Relaxed surfaces of Mg4Pd5Sb4 (R3m)

Miller indices refer to the conventional cell with roughly a = 4.5 Å, c = 43.8 Å. A slab's termination, or an adsorbate's site, needn't be the most stable one. Unless it was free, the lattice is the bulk crystal's, which may come from another functional.

A (0001) slab (Mg4Pd5Sb4), relaxed in RPBE with the first 6 atoms held:
13
Lattice="4.5863 0 0 -2.2931 3.9719 0 0 0 27.343" pbc="T T F"
Sb 0 2.648 11.012
Pd 2.293 1.324 11.92
Mg 0 0 12.949
Sb 2.293 1.324 14.705
Pd 0 0 15.638
Mg 0 2.648 16.51
Sb 0 0 7.288
Pd 0 2.648 8.175
Mg 2.293 1.324 8.956
Pd 0 0 10.11
Sb 0 0 18.473
Pd 0 2.648 19.203
Mg 2.293 1.324 19.77

A (0001) slab with H added as an adsorbate (HMg12Pd15Sb12), relaxed in RPBE with the first 30 atoms held:
40
Lattice="0 7.9437 0 -6.8794 3.9719 0 0 0 27.343" pbc="T T F"
Sb 0 0 6.038
Sb -2.293 3.972 6.038
Sb -4.586 7.944 6.038
Pd -4.586 2.648 6.925
Pd 0 2.648 6.925
Pd -2.293 6.62 6.925
Mg -2.293 1.324 7.706
Mg -4.586 5.296 7.706
Mg 0 5.296 7.706
Pd 0 0 8.86
Pd -2.293 3.972 8.86
Pd -4.586 7.944 8.86
Sb -4.586 2.648 9.762
Sb 0 2.648 9.762
Sb -2.293 6.62 9.762
Pd -2.293 1.324 10.67
Pd -4.586 5.296 10.67
Pd 0 5.296 10.67
Mg 0 0 11.699
Mg -2.293 3.972 11.699
Mg -4.586 7.944 11.699
Sb -2.293 1.324 13.455
Sb -4.586 5.296 13.455
Sb 0 5.296 13.455
Pd 0 0 14.388
Pd -2.293 3.972 14.388
Pd -4.586 7.944 14.388
Mg -4.586 2.648 15.26
Mg 0 2.648 15.26
Mg -2.293 6.62 15.26
Sb -2.298 3.975 17.204
Sb -0.029 7.947 17.162
Sb -4.604 7.968 17.162
Pd -4.606 2.685 17.932
Pd -2.335 6.618 17.932
Pd -0.065 2.685 18.192
Mg -0.006 5.309 18.584
Mg -2.308 9.267 18.584
Mg -4.683 5.352 18.702
H -6.202 6.229 19.718

A (0001) slab with H added as an adsorbate (HMg12Pd15Sb12), relaxed in RPBE with the first 27 atoms held:
40
Lattice="0 7.9437 0 -6.8794 3.9719 0 0 0 27.343" pbc="T T F"
Mg -2.293 1.324 6.323
Mg -4.586 5.296 6.323
Mg 0 5.296 6.323
Pd -4.586 2.648 6.89
Pd 0 2.648 6.89
Pd -2.293 6.62 6.89
Sb 0 0 7.62
Sb -2.293 3.972 7.62
Sb -4.586 7.944 7.62
Mg -4.586 2.648 9.583
Mg 0 2.648 9.583
Mg -2.293 6.62 9.583
Pd 0 0 10.455
Pd -2.293 3.972 10.455
Pd -4.586 7.944 10.455
Sb -2.293 1.324 11.388
Sb -4.586 5.296 11.388
Sb 0 5.296 11.388
Mg 0 0 13.145
Mg -2.293 3.972 13.145
Mg -4.586 7.944 13.145
Pd -2.293 1.324 14.173
Pd -4.586 5.296 14.173
Pd 0 5.296 14.173
Sb -4.586 2.648 15.081
Sb 0 2.648 15.081
Sb -2.293 6.62 15.081
Pd -6.875 3.979 16.021
Pd -2.284 3.972 16.021
Pd -4.597 7.937 16.101
Mg -2.251 1.349 17.103
Mg -4.6 5.289 17.136
Mg -0.013 5.287 17.136
Pd -2.314 6.611 17.884
Pd -4.605 10.578 17.884
Pd -6.844 6.64 17.958
Sb -2.352 3.966 18.827
Sb -0.035 7.895 18.827
Sb -4.449 8.023 18.938
H -6.187 7.019 19.445
